Relaxed point defects in LiSiAsSe (Pca21)

Each is one defect in a periodic cell, named by the atoms that it adds and removes. Nearby atoms may have rearranged, and its site needn't be the most stable one. Unless it was free, the lattice is the bulk crystal's, which may come from another functional.

One Se vacancy (As16Li16Se15Si16, charge +2), relaxed in r2SCAN+rVV10:
63
Lattice="-6.6914 -8.325 6.3097 6.6914 -8.325 6.3097 -6.6914 8.325 6.3097" pbc="T T T"
Se 0.144 -3.007 2.462
Si -0.605 -1 3.093
Li 2.526 -3.185 3.17
As -0.488 -0.965 5.482
As -3.825 1.013 5.471
Se -0.14 -5.383 5.66
Se -3.506 -2.969 5.655
Si -2.743 -0.95 6.22
Si -6.09 1.039 6.156
Si -6.127 -7.411 6.257
Si 0.652 -7.377 6.256
Li -2.541 -5.213 6.274
Li 0.764 -3.096 6.316
Li -2.583 3.147 6.339
Li 3.945 -5.12 6.355
Li -5.941 5.173 6.374
As 3.854 -9.305 8.625
As -6.145 -7.429 8.637
As 0.497 -7.367 8.641
As -2.878 -0.989 8.619
As -6.102 1.055 8.571
As -2.818 -9.398 8.66
Se -3.105 -5.472 8.67
Se 0.197 -2.906 8.715
Se 3.513 -5.346 8.776
Se -3.119 2.947 8.764
Se 0.324 -11.312 9
Si -3.908 -7.423 9.398
Si 2.75 -7.359 9.386
Li -7.484 -5.427 9.428
Li -0.725 -5.186 9.377
Si -0.628 -0.94 9.37
Si -3.888 0.973 9.441
Li 2.826 -11.508 9.471
Si -0.583 -9.302 9.459
Li -3.738 -3.252 9.516
Si -7.551 -0.413 9.516
Li 2.474 -3.227 9.614
Li -7.457 3.149 9.606
Li 0.754 -11.549 11.709
As -7.227 -0.963 11.744
As -3.842 -7.233 11.784
Se -6.919 -5.314 11.846
Se -0.207 -5.325 11.823
As -0.497 -1.043 11.765
As -10.58 1.013 11.79
As -3.805 1.006 11.817
Se -3.556 -11.184 11.886
As -0.507 -9.269 11.867
Se -3.684 -2.909 11.947
Se -10.259 -2.947 11.966
Se -0.34 -13.745 12.103
Si -2.771 -9.202 12.522
Si -6.108 -7.304 12.508
Si -2.737 -0.966 12.545
Li -2.566 -5.085 12.628
Si -9.491 -0.954 12.572
Li -5.971 -3.223 12.86
As -2.89 -9.396 14.925
As -6.245 -7.284 14.921
Se -3.067 -5.494 15.053
Si -4.021 -7.396 15.718
Li -7.49 -5.188 15.96

One Se vacancy (As16Li16Se15Si16, charge +1, atomic moments summing to 0.4 μB), relaxed in r2SCAN+rVV10:
63
Lattice="-6.6914 -8.325 6.3097 6.6914 -8.325 6.3097 -6.6914 8.325 6.3097" pbc="T T T"
Se 0.141 -3.007 2.49
Si -0.6 -0.99 3.093
As -0.486 -0.954 5.486
As -3.832 1.014 5.478
Se -3.497 -2.963 5.64
Se -0.194 -5.405 5.68
Si -6.102 -7.4 6.246
Si 0.603 -7.416 6.235
Si -2.743 -0.942 6.224
Si -6.085 1.033 6.227
Li -2.576 -5.206 6.338
Li 0.765 -3.121 6.301
Li -2.588 3.177 6.327
Li 3.942 -5.149 6.365
Li -5.977 5.186 6.391
As -2.8 -9.377 8.639
As 3.858 -9.275 8.617
As -6.134 -7.423 8.632
As 0.496 -7.364 8.635
As -2.891 -0.965 8.618
As -6.195 1.106 8.627
Se -3.121 -5.442 8.738
Se 0.167 -2.909 8.709
Se 3.513 -5.326 8.797
Se -3.082 2.96 8.77
Se 0.328 -11.312 9.008
Li -4.14 -11.491 9.44
Si -3.903 -7.426 9.412
Si 2.742 -7.342 9.395
Li -7.468 -5.401 9.417
Li -0.722 -5.188 9.403
Si -0.633 -0.931 9.362
Si -7.31 -0.831 9.388
Si -3.948 1.002 9.395
Li 2.831 -11.482 9.455
Si -0.574 -9.294 9.468
Li -3.86 -3.203 9.507
Li 2.485 -3.153 9.578
Li -7.522 3.159 9.63
Li 0.753 -11.53 11.671
As -3.832 -7.281 11.8
Se -6.902 -5.307 11.847
Se -0.184 -5.33 11.838
As -7.2 -1.037 11.768
As -0.508 -1.018 11.76
As -10.554 1.022 11.772
As -3.849 1.014 11.789
Se -3.551 -11.225 11.856
As -0.509 -9.264 11.872
Se -10.303 -2.922 11.969
Se -3.658 -2.908 11.951
Se -0.327 -13.724 12.141
Si -6.099 -7.297 12.522
Si -9.45 -0.944 12.539
Si -2.752 -0.938 12.528
Si -2.774 -9.258 12.561
Li -2.555 -5.116 12.598
Li -5.978 -3.172 12.847
As -2.863 -9.387 14.949
As -6.217 -7.284 14.934
Se -3.104 -5.457 15.017
Si -3.968 -7.402 15.691
Li -7.469 -5.202 15.985

One As vacancy (As15Li16Se16Si16, charge +3), loosely relaxed in r2SCAN+rVV10:
63
Lattice="-6.6914 -8.325 6.3097 6.6914 -8.325 6.3097 -6.6914 8.325 6.3097" pbc="T T T"
Se -0.029 -3.054 2.506
Li 2.516 -3.256 2.941
Si -1.341 -1.695 3.631
Se -3.011 -2.774 5.183
As -3.812 1.114 5.518
Se -0.263 -5.395 5.749
As -0.368 -0.919 5.667
Li -5.668 -3.06 6.129
Si 0.55 -7.421 6.239
Si -6.078 0.995 6.21
Li -2.64 -5.168 6.252
Li 3.882 -5.109 6.339
Si -2.634 -0.777 6.326
Li -6.186 5.166 6.331
Li 0.877 -3.213 6.413
As -2.859 -9.259 8.632
As 3.635 -9.201 8.579
As 0.427 -7.353 8.626
Se -3.615 -5.356 8.624
Se -6.373 -2.876 8.595
As -6.203 1.048 8.601
As -2.922 -1.109 8.656
Se 0.04 -11.392 8.766
Se 3.529 -5.293 8.791
Se 0.271 -2.986 8.817
Se -2.971 2.816 8.758
Li 2.471 -11.484 9.082
Li -7.36 -5.206 9.156
Li -0.94 -5.166 9.249
Si -0.628 -1.025 9.312
Si -7.254 -0.948 9.329
Si -0.586 -9.342 9.415
Si 2.677 -7.249 9.439
Si -3.963 0.916 9.37
Si -3.424 -7.258 9.632
Li -7.453 3.026 9.647
Li -4.218 -3.154 9.766
Se -6.743 -5.306 11.63
Se -3.551 -11.219 11.706
Se -0.174 -5.405 11.695
As -7.224 -1.052 11.736
As -0.534 -0.933 11.723
As -10.469 1.02 11.666
As -0.406 -9.344 11.788
As -3.916 1.043 11.755
As -3.631 -7.261 11.953
Se -3.488 -2.915 12.072
Se -10.406 -2.954 12.248
Se -0.213 -13.677 12.453
Si -2.66 -9.362 12.542
Si -5.987 -7.202 12.476
Si -9.468 -0.956 12.534
Si -2.762 -0.844 12.536
Li -9.07 -5.101 12.635
Li -5.938 -3.137 12.682
Li -2.351 -5.053 12.793
As -2.812 -9.461 14.926
As -6.167 -7.338 14.962
Se -3.112 -5.423 15.105
Si -3.866 -7.466 15.601
Li -4.117 -11.517 16.093
Li -7.504 -5.133 16.224
Si -6.103 -7.247 18.07

One As vacancy (As15Li16Se16Si16, charge -3), loosely relaxed in r2SCAN+rVV10:
63
Lattice="-6.6914 -8.325 6.3097 6.6914 -8.325 6.3097 -6.6914 8.325 6.3097" pbc="T T T"
Se 0.388 -2.521 2.405
Si -0.3 -0.272 2.715
As -0.538 -0.903 5.336
As -3.882 0.993 5.453
Se -0.286 -5.382 5.568
Se -3.558 -2.937 5.585
Si 0.566 -7.354 6.211
Li 0.663 -3.044 6.214
Si -2.717 -0.939 6.198
Si -6.125 0.968 6.212
Li -5.924 -3.161 6.342
Li -5.942 5.223 6.32
Li -2.716 -5.257 6.356
Li 4.057 -5.237 6.457
Si -6.022 -7.723 6.79
As -2.866 -9.318 8.603
As 3.971 -9.296 8.609
As 0.48 -7.327 8.611
As -2.872 -1.014 8.587
As -6.175 1.08 8.623
Se 0.223 -2.928 8.682
Se -3.235 -5.452 8.78
Se -6.468 -2.871 8.756
Se -2.927 2.898 8.836
Se 0.209 -11.329 8.865
Se 3.58 -5.397 8.866
Li -7.217 -5.509 9.073
Si -4.359 -7.469 9.153
Si 2.748 -7.424 9.344
Li 2.68 -11.401 9.432
Si -0.632 -9.288 9.361
Si -7.282 -0.896 9.388
Si -0.613 -0.941 9.359
Si -3.912 0.953 9.384
Li -7.355 3.438 9.373
Li -3.999 -11.471 9.457
Li -0.84 -5.153 9.488
Li -4.084 -3.196 9.47
As -3.899 -7.396 11.673
Se -6.862 -5.419 11.696
As -0.539 -1.025 11.723
As -0.53 -9.325 11.768
As -7.195 -1.008 11.783
As -10.634 0.913 11.772
As -3.865 0.984 11.784
Se -3.556 -11.331 11.943
Se -10.224 -2.991 11.883
Se -3.689 -2.947 11.93
Se -0.293 -5.361 11.951
Si -2.794 -9.283 12.501
Si -6.105 -7.383 12.54
Si -9.456 -0.969 12.523
Si -2.759 -0.994 12.534
Se -0.153 -13.902 12.642
Li -9.196 -5.201 12.627
Li -2.748 -5.246 12.58
Li -6.052 -3.227 12.692
As -2.829 -9.302 14.904
As -6.188 -7.275 14.953
Se -3.101 -5.368 15.061
Si -3.927 -7.37 15.706
Li -4.093 -11.454 15.769
Li -7.321 -5.248 16.367

One As vacancy (As15Li16Se16Si16, charge +1), loosely relaxed in r2SCAN+rVV10:
63
Lattice="-6.6914 -8.325 6.3097 6.6914 -8.325 6.3097 -6.6914 8.325 6.3097" pbc="T T T"
As -2.38 -0.684 2.361
Se 0.37 -2.815 2.6
Si -0.058 -0.685 3.23
Se -3.438 -2.944 5.389
As -3.843 1.013 5.494
As -0.431 -0.904 5.606
Se -0.413 -5.477 5.706
Si 0.558 -7.42 6.242
Li 0.703 -3.211 6.194
Li -5.82 -3.095 6.179
Si -2.746 -0.968 6.193
Si -6.11 1 6.233
Li 3.886 -5.156 6.479
Li -2.804 -5.132 6.509
Li -6.045 5.167 6.47
As -2.861 -9.403 8.633
As 0.605 -7.335 8.629
As -2.936 -1.112 8.608
As -6.204 1.134 8.644
Se -4.013 -5.669 8.723
Se 0.058 -3.144 8.652
Se -6.291 -2.798 8.678
Se -2.88 2.796 8.681
Se 0.262 -11.268 8.875
Se 3.743 -5.24 8.942
Li 2.824 -11.258 9.13
Li -6.974 -5.239 9.153
Si -0.686 -1.163 9.322
Si -3.926 0.931 9.34
Li -3.907 -11.65 9.381
Si -0.581 -9.251 9.408
Si 2.891 -7.249 9.409
Li -1.139 -5.389 9.373
Si -7.238 -0.905 9.368
Si -4.424 -7.768 9.512
Li 2.427 -3.19 9.501
Li -7.551 3.311 9.587
Li -4.142 -3.251 9.847
As -0.511 -1.007 11.697
As -10.478 1.066 11.674
As -3.902 1.072 11.743
As -0.493 -9.297 11.79
As -3.86 -7.388 11.824
Se -0.209 -5.363 11.783
Se -6.834 -5.34 11.805
As -7.25 -1.037 11.776
Se -3.556 -11.304 11.861
Se -10.416 -2.88 11.919
Se -3.561 -2.814 12.277
Se -0.313 -13.774 12.372
Li -2.565 -5.186 12.527
Li -9.27 -5.106 12.485
Si -2.74 -9.345 12.557
Si -9.519 -0.946 12.552
Si -2.683 -0.764 12.607
Si -6.092 -7.247 12.666
Li -6.031 -3.134 12.752
As -2.78 -9.458 14.935
Se -3.178 -5.455 14.911
As -6.132 -7.49 15.126
Si -3.784 -7.471 15.625
Li -7.476 -4.993 16.201
Si -6.141 -7.254 17.82

One As vacancy (As15Li16Se16Si16, charge -1), loosely relaxed in r2SCAN+rVV10:
63
Lattice="-6.6914 -8.325 6.3097 6.6914 -8.325 6.3097 -6.6914 8.325 6.3097" pbc="T T T"
Se 0.509 -2.616 2.322
As -2.32 -0.651 2.29
Si 0.209 -0.351 2.512
As -0.454 -0.887 5.274
Se -3.509 -2.92 5.397
As -3.846 1.013 5.467
Se -0.348 -5.397 5.734
Si -2.68 -0.95 6.115
Si 0.573 -7.385 6.217
Li 0.686 -3.041 6.212
Si -6.119 0.987 6.187
Li -5.955 5.114 6.229
Li -5.839 -3.204 6.303
Li -2.821 -5.219 6.35
Li 3.913 -5.218 6.448
Si -6.186 -7.747 6.481
As -2.913 -1.073 8.532
As 0.597 -7.416 8.607
Se 0.126 -2.957 8.65
As -6.206 1.146 8.603
As -2.817 -9.37 8.656
Se -6.335 -2.76 8.748
Se -3.634 -5.576 8.753
Se -2.909 2.837 8.76
Se 0.204 -11.381 8.916
Se 3.499 -5.199 8.874
Li -7.325 -5.13 9.019
Li 2.778 -11.288 9.153
Li -0.994 -5.296 9.289
Si -0.668 -0.948 9.268
Si -3.941 0.923 9.311
Li -3.894 -11.573 9.415
Si -0.562 -9.325 9.426
Si 2.87 -7.279 9.368
Si -7.288 -0.848 9.389
Si -4.263 -7.633 9.52
Li 2.442 -3.059 9.545
Li -7.371 3.422 9.571
Li -4.111 -3.241 9.811
Se -6.828 -5.419 11.64
As -0.61 -1.134 11.631
As -3.893 0.998 11.713
As -0.482 -9.351 11.821
Se -0.318 -5.402 11.784
As -7.237 -0.996 11.786
As -10.682 0.911 11.837
Se -3.559 -11.306 11.897
As -3.847 -7.363 11.856
Se -10.227 -2.979 11.917
Se -3.739 -2.917 12.292
Se -0.301 -13.938 12.588
Si -2.749 -9.326 12.559
Si -6.126 -7.365 12.558
Li -9.164 -5.203 12.575
Si -9.481 -0.971 12.565
Si -2.761 -0.903 12.565
Li -2.633 -5.204 12.734
Li -6.199 -3.223 12.734
As -2.841 -9.363 14.951
As -6.235 -7.268 14.961
Se -3.081 -5.45 15.186
Si -3.986 -7.43 15.731
Li -7.402 -5.234 16.344

One As vacancy (As15Li16Se16Si16, charge +2, atomic moments summing to 0.5 μB), relaxed in r2SCAN+rVV10:
63
Lattice="-6.6914 -8.325 6.3097 6.6914 -8.325 6.3097 -6.6914 8.325 6.3097" pbc="T T T"
Se -0.038 -3.064 2.499
Li 2.515 -3.228 2.978
Si -1.361 -1.713 3.632
Se -3.029 -2.799 5.186
As -3.803 1.096 5.517
As -0.363 -0.92 5.641
Se -0.244 -5.388 5.736
Li -5.717 -3.107 6.123
Si 0.557 -7.415 6.24
Li -2.637 -5.207 6.24
Si -6.069 0.984 6.205
Li 3.908 -5.113 6.343
Si -2.622 -0.8 6.318
Li -6.138 5.169 6.338
Li 0.857 -3.185 6.406
As -2.878 -9.259 8.622
As 3.622 -9.212 8.578
As 0.424 -7.344 8.627
Se -3.575 -5.321 8.607
Se -6.381 -2.863 8.605
As -6.195 1.051 8.597
As -2.91 -1.097 8.652
Se 0.044 -11.397 8.762
Se 3.532 -5.297 8.797
Se 0.269 -2.968 8.805
Se -2.955 2.832 8.795
Li 2.473 -11.492 9.048
Li -7.314 -5.26 9.076
Li -0.964 -5.147 9.265
Si -7.261 -0.936 9.332
Si -0.605 -9.339 9.387
Si 2.678 -7.252 9.437
Si -0.639 -1.027 9.385
Si -3.954 0.92 9.374
Si -3.349 -7.229 9.63
Li -7.448 3.021 9.644
Li -4.205 -3.147 9.75
Se -6.773 -5.335 11.595
Se -3.558 -11.209 11.732
Se -0.142 -5.401 11.7
As -7.23 -1.036 11.739
As -10.509 1 11.685
As -0.407 -9.347 11.768
As -0.533 -0.968 11.774
As -3.905 1.021 11.762
As -3.615 -7.233 11.929
Se -3.542 -2.942 12.087
Se -10.375 -2.97 12.207
Se -0.212 -13.709 12.544
Si -2.66 -9.33 12.529
Si -5.969 -7.205 12.479
Si -9.48 -0.951 12.527
Si -2.765 -0.884 12.537
Li -9.063 -5.117 12.663
Li -5.999 -3.165 12.653
Li -2.334 -5.049 12.79
As -2.815 -9.432 14.91
As -6.185 -7.298 15.09
Se -3.092 -5.414 15.105
Si -3.854 -7.449 15.634
Li -4.113 -11.501 16.06
Li -7.52 -5.059 16.346
Si -6.169 -7.221 17.855

One As vacancy (As15Li16Se16Si16, charge -2, atomic moments summing to 0.5 μB), loosely relaxed in r2SCAN+rVV10:
63
Lattice="-6.6914 -8.325 6.3097 6.6914 -8.325 6.3097 -6.6914 8.325 6.3097" pbc="T T T"
Se 0.493 -2.491 2.337
As -0.501 -0.89 5.306
Se -3.508 -2.94 5.485
As -3.867 0.979 5.452
Se -0.332 -5.381 5.659
Si 0.557 -7.363 6.219
Si -2.682 -0.953 6.168
Si -6.118 0.973 6.205
Li -5.857 -3.187 6.305
Li 0.655 -3.017 6.25
Li -2.5 3.097 6.257
Li -5.961 5.177 6.272
Li -2.779 -5.23 6.365
Si -6.162 -7.709 6.492
Li 3.953 -5.226 6.461
As 4.226 -9.085 8.599
As 0.524 -7.358 8.616
As -2.914 -1.055 8.569
As -6.207 1.114 8.618
As -2.791 -9.395 8.652
Se 0.149 -2.964 8.698
Se -6.409 -2.826 8.745
Si -6.491 -8.498 8.823
Se -3.505 -5.564 8.762
Se -2.933 2.856 8.773
Se 0.286 -11.353 8.905
Se 3.52 -5.282 8.882
Li -7.306 -5.311 9.053
Li 2.823 -11.282 9.245
Si 2.809 -7.36 9.34
Si -0.656 -0.949 9.301
Si -3.944 0.932 9.345
Li -3.954 -11.546 9.425
Si -0.551 -9.319 9.397
Si -4.226 -7.637 9.446
Li -0.985 -5.25 9.387
Si -7.293 -0.881 9.387
Li 2.492 -3.102 9.522
Li -7.351 3.476 9.49
Li -4.115 -3.237 9.662
Se -6.832 -5.414 11.682
As -0.624 -1.095 11.662
As -3.897 0.992 11.743
As -0.495 -9.345 11.8
As -3.87 -7.388 11.819
As -7.228 -0.996 11.785
As -10.659 0.914 11.826
Se -3.576 -11.321 11.92
Se -0.303 -5.387 11.86
Se -10.234 -2.987 11.909
Se -3.721 -2.949 12.109
Se -0.263 -13.893 12.547
Si -2.761 -9.327 12.544
Si -6.141 -7.386 12.561
Si -9.474 -0.983 12.565
Si -2.804 -0.943 12.578
Li -2.681 -5.226 12.666
Li -6.131 -3.219 12.723
As -2.848 -9.348 14.943
As -6.22 -7.267 14.969
Se -3.075 -5.432 15.137
Si -3.969 -7.409 15.729
Li -7.38 -5.212 16.308

One Li vacancy (As16Li15Se16Si16, charge -1), loosely relaxed in r2SCAN+rVV10:
63
Lattice="-6.6914 -8.325 6.3097 6.6914 -8.325 6.3097 -6.6914 8.325 6.3097" pbc="T T T"
Se 0.253 -2.924 2.479
Si -0.596 -0.94 3.08
Se -3.571 -2.919 5.516
As -0.511 -0.977 5.476
As -3.845 1.035 5.483
Se -0.274 -5.433 5.61
Si -6.1 -7.391 6.214
Si 0.585 -7.418 6.222
Si -2.771 -0.951 6.219
Si -6.102 0.958 6.24
Li -2.659 -5.166 6.329
Li -5.927 -3.169 6.317
Li 0.715 -3.176 6.302
Li -5.97 5.155 6.346
Li 4.131 -5.168 6.354
Se 0.155 -11.188 8.561
As -2.835 -9.282 8.627
As 3.853 -9.318 8.626
As -6.209 -7.298 8.62
As 0.512 -7.292 8.627
As -2.858 -1.046 8.629
As -6.183 1.009 8.632
Se -6.489 -2.934 8.71
Se -3.081 2.911 8.743
Se 3.65 -5.394 8.798
Se -3.143 -5.342 8.779
Se 0.249 -2.961 8.755
Li 2.51 -11.468 9.354
Si -0.581 -9.272 9.375
Si 2.763 -7.362 9.39
Si -3.952 -7.347 9.372
Si -7.286 -0.952 9.403
Si -0.597 -0.986 9.383
Si -3.928 0.943 9.383
Li -4.026 -11.472 9.461
Li -0.75 -5.172 9.496
Li -7.433 3.157 9.486
Li -7.374 -5.134 9.645
Li -4.164 -3.164 9.623
As -0.482 -9.342 11.775
As -3.829 -7.347 11.772
As -7.135 -1.12 11.801
As -0.528 -1.028 11.781
As -10.532 0.967 11.78
As -3.847 1.035 11.782
Se -0.196 -13.724 11.867
Se -3.572 -11.289 11.916
Se -0.288 -5.398 11.942
Se -10.277 -2.955 11.95
Se -6.725 -5.296 12.04
Se -3.793 -2.854 12.044
Si -2.739 -9.304 12.528
Si -6.079 -7.355 12.539
Si -9.4 -0.974 12.534
Si -2.787 -0.953 12.531
Li -9.165 -5.143 12.627
Li -2.728 -5.096 12.608
As -2.841 -9.335 14.928
As -6.197 -7.354 14.939
Se -3.123 -5.4 15.08
Si -3.945 -7.387 15.689
Li -7.356 -5.115 15.717
Li -4.058 -11.492 15.816

One Si vacancy (As16Li16Se16Si15, charge -4), relaxed in r2SCAN+rVV10:
63
Lattice="-6.6914 -8.325 6.3097 6.6914 -8.325 6.3097 -6.6914 8.325 6.3097" pbc="T T T"
Se 0.266 -2.996 2.517
Si -0.495 -0.923 3.081
As -3.836 1.015 5.441
As -0.506 -1.02 5.497
Se -3.61 -2.904 5.644
Se -0.431 -5.435 5.678
Si 0.571 -7.372 6.198
Si -2.739 -0.942 6.246
Si -6.1 1.015 6.208
Li -3.001 -5.377 6.292
Li 0.683 -3.204 6.325
Li -6.022 -3.021 6.252
Li -6.021 5.458 6.314
Li -2.573 3.138 6.361
As -6.142 -7.479 8.377
As 3.926 -9.381 8.585
As -2.843 -9.277 8.559
As 0.547 -7.318 8.606
As -2.831 -1.006 8.631
As -6.166 1.04 8.62
Se 0.233 -11.231 8.743
Se 3.631 -5.425 8.708
Se -6.477 -2.889 8.701
Se -3.106 -5.435 8.808
Se 0.276 -2.937 8.77
Se -2.999 2.905 8.813
Li -7.249 -5.342 9.238
Si -0.62 -9.25 9.337
Si 2.819 -7.418 9.329
Si -4.07 -7.408 9.376
Li -4.095 -3.187 9.44
Si -7.272 -0.927 9.396
Si -3.914 0.947 9.418
Li -4.002 -11.459 9.452
Li 2.612 -11.492 9.523
Li -0.712 -5.16 9.471
Si -0.607 -0.974 9.518
Li -7.469 3.158 9.529
As -0.524 -9.252 11.749
As -3.849 -7.343 11.786
Se -6.948 -5.451 11.797
As -7.178 -1.036 11.78
As -0.511 -0.662 11.818
As -10.912 0.837 11.802
As -3.848 0.987 11.813
Se -3.587 -11.269 11.944
Se -0.211 -5.304 11.933
Se -3.743 -2.971 11.91
Se -10.234 -2.989 11.975
Se 0.074 -13.549 12.054
Si -2.689 -1.04 12.441
Si -9.49 -0.875 12.418
Li -2.28 -13.497 12.565
Si -2.765 -9.276 12.562
Si -6.091 -7.39 12.572
Li -2.656 -5.155 12.595
Li -6.092 -3.223 12.623
As -2.835 -9.286 14.952
As -6.192 -7.346 14.958
Se -3.122 -5.379 15.042
Li -4.03 -11.5 15.848
Si -3.942 -7.36 15.809
Li -7.31 -5.141 16.093

One Si vacancy (As16Li16Se16Si15, charge -3, atomic moments summing to 0.6 μB), relaxed in r2SCAN+rVV10:
63
Lattice="-6.6914 -8.325 6.3097 6.6914 -8.325 6.3097 -6.6914 8.325 6.3097" pbc="T T T"
Se 0.19 -2.966 2.414
Si -0.501 -0.912 3.099
As -0.505 -1.053 5.511
As -3.855 0.966 5.451
Se -3.6 -2.96 5.639
Se -0.339 -5.414 5.674
Si 0.572 -7.396 6.206
Li -6.082 -3.359 6.183
Si -2.753 -0.977 6.25
Si -6.103 0.945 6.23
Li -6.025 5.473 6.22
Li -2.811 -5.372 6.307
Li 4.109 -5.113 6.304
Li -2.579 3.122 6.277
Li 0.674 -3.186 6.522
As -6.136 -7.445 8.464
As -2.826 -9.29 8.564
As 3.924 -9.304 8.607
As 0.517 -7.332 8.614
As -2.835 -0.988 8.643
As -6.198 0.989 8.634
Se -6.442 -2.958 8.692
Se -3.127 2.939 8.705
Se 0.294 -11.265 8.786
Se -3.116 -5.43 8.797
Se 3.591 -5.373 8.785
Se 0.241 -2.867 8.984
Li -4.091 -11.443 9.407
Si -0.603 -9.287 9.352
Si -4.035 -7.414 9.395
Si 2.781 -7.381 9.352
Li -7.3 -5.346 9.35
Si -7.277 -0.996 9.37
Si -3.941 0.969 9.388
Li 2.713 -11.463 9.479
Li -0.741 -5.175 9.476
Li -4.059 -3.175 9.474
Si -0.609 -0.823 9.503
Li -7.435 3.163 9.531
As -0.495 -9.35 11.758
As -3.82 -7.339 11.789
Se -6.903 -5.403 11.846
As -7.153 -1.063 11.766
As -0.435 -0.392 11.837
As -10.783 0.885 11.79
As -3.878 1.061 11.788
Se -0.334 -13.947 11.892
Se -3.672 -11.229 11.907
Se -0.184 -5.376 11.917
Se -3.526 -2.875 11.904
Se -10.239 -2.966 11.997
Si -9.455 -0.879 12.433
Si -2.747 -9.287 12.547
Si -6.082 -7.39 12.535
Si -2.651 -0.868 12.49
Li -2.601 -5.151 12.598
Li -5.908 -3.201 12.658
As -2.842 -9.327 14.934
As -6.131 -7.285 14.91
Se -3.081 -5.388 15.027
Si -3.888 -7.366 15.794
Li -4.039 -11.464 15.897
Li -7.449 -5.163 15.879

One interstitial Se atom (As16Li16Se17Si16, charge -2), relaxed in r2SCAN+rVV10:
65
Lattice="-6.6914 -8.325 6.3097 6.6914 -8.325 6.3097 -6.6914 8.325 6.3097" pbc="T T T"
Se 0.072 -2.979 2.551
Li 2.531 -3.158 3.068
Si -0.612 -0.905 3.082
Li -0.855 -4.049 4.623
As -3.775 0.904 5.408
As -3.929 -7.254 5.519
As -0.445 -0.935 5.486
Se -3.315 -3.105 5.606
Si 0.344 -7.282 6.089
Li -5.874 -3.252 6.177
Si -2.69 -1.022 6.235
Si -6 0.934 6.161
Li -2.664 3.18 6.212
Si -6.196 -7.392 6.267
Li 3.644 -5.185 6.443
Li -6.169 5.179 6.406
Li 1.141 -2.641 6.53
Li -2.18 -5.299 6.597
Se 0.48 -4.942 6.738
As -6.289 1.074 8.528
As -2.821 -9.371 8.604
As 3.823 -9.275 8.597
As 0.429 -7.479 8.565
Se -6.409 -2.892 8.625
As -2.883 -0.96 8.627
As -6.139 -7.325 8.654
Se -3.146 2.936 8.689
Se 0.212 -2.686 8.815
Se 0.269 -11.424 8.94
Se -3.043 -5.405 8.896
Se 3.593 -5.36 8.913
Li -0.494 -5.163 9.214
Si 2.689 -7.367 9.34
Si -4.057 0.979 9.304
Si -0.577 -9.4 9.418
Si -3.883 -7.416 9.414
Li -7.337 -5.123 9.373
Si -7.283 -0.953 9.424
Si -0.654 -0.746 9.446
Li 2.716 -11.499 9.464
Li -4.109 -3.16 9.522
Se -7.898 1.814 10.892
Se -0.047 -5.394 11.728
As -4.043 0.976 11.703
Se -3.385 -11.195 11.772
As -0.442 -9.328 11.791
As -3.814 -7.302 11.812
As -7.19 -1.254 11.815
As -0.649 -0.958 11.821
Se -6.923 -5.341 11.851
Se -3.632 -2.982 11.967
Se -10.492 -2.899 12.033
Se -0.492 -13.759 12.116
Li -2.424 -5.181 12.502
Si -9.456 -0.958 12.5
Si -2.907 -0.932 12.503
Si -2.669 -9.239 12.576
Si -6.085 -7.276 12.583
Li -5.947 -3.284 12.825
Se -3.172 -5.377 14.878
As -2.863 -9.331 14.969
As -6.188 -7.16 14.985
Si -3.903 -7.305 15.723
Li -4.155 -11.47 15.908
Li -7.575 -5.181 15.991

One interstitial Se atom (As16Li16Se17Si16, charge -1, atomic moments summing to 0.6 μB), loosely relaxed in r2SCAN+rVV10:
65
Lattice="-6.6914 -8.325 6.3097 6.6914 -8.325 6.3097 -6.6914 8.325 6.3097" pbc="T T T"
Se 0.063 -2.988 2.535
Li 2.523 -3.169 3.061
Si -0.613 -0.917 3.066
Li -0.929 -3.832 4.665
As -3.8 0.956 5.415
Se -3.373 -3.036 5.549
As -0.466 -0.929 5.476
Si 0.421 -7.373 6.141
Li -5.85 -3.215 6.212
Si -2.712 -0.978 6.223
Si -6.04 0.921 6.153
Si -6.133 -7.399 6.252
Li -2.612 3.168 6.262
Li 3.923 -5.191 6.366
Li -6.138 5.167 6.386
Li -2.433 -5.277 6.546
Li 1.111 -2.628 6.577
Se 0.166 -4.859 6.794
As -6.275 1.024 8.533
As -2.845 -9.36 8.616
As 3.817 -9.285 8.611
As 0.419 -7.471 8.6
As -6.155 -7.328 8.64
Se -6.436 -2.944 8.644
As -2.867 -0.99 8.62
Se -3.154 2.915 8.702
Se 3.531 -5.369 8.804
Se 0.225 -11.43 8.869
Se -3.125 -5.383 8.893
Se 0.302 -2.746 8.914
Si 2.684 -7.37 9.349
Li -0.633 -5.194 9.285
Si -4.041 0.955 9.325
Li 2.667 -11.523 9.401
Si -0.598 -9.417 9.401
Si -3.91 -7.404 9.425
Li -7.412 -5.164 9.375
Si -7.268 -0.991 9.395
Si -0.629 -0.789 9.43
Li -4.134 -3.146 9.545
Se -7.635 2.004 10.931
As -3.996 1.036 11.729
Se -3.442 -11.239 11.792
As -0.454 -9.36 11.773
As -3.8 -7.329 11.816
Se -6.905 -5.356 11.83
Se -0.113 -5.409 11.764
As -7.178 -1.237 11.799
As -0.618 -0.955 11.813
As -10.571 1.028 11.805
Se -0.333 -13.738 12.038
Se -3.621 -2.924 11.961
Se -10.433 -2.93 12.058
Li -2.483 -5.16 12.542
Si -9.437 -0.974 12.519
Si -2.87 -0.891 12.528
Si -2.68 -9.286 12.567
Si -6.07 -7.293 12.557
Li -5.944 -3.27 12.772
As -2.851 -9.342 14.966
As -6.183 -7.189 14.957
Se -3.057 -5.407 14.964
Si -3.913 -7.325 15.696
Li -4.047 -11.473 15.941
Li -7.565 -5.202 15.945
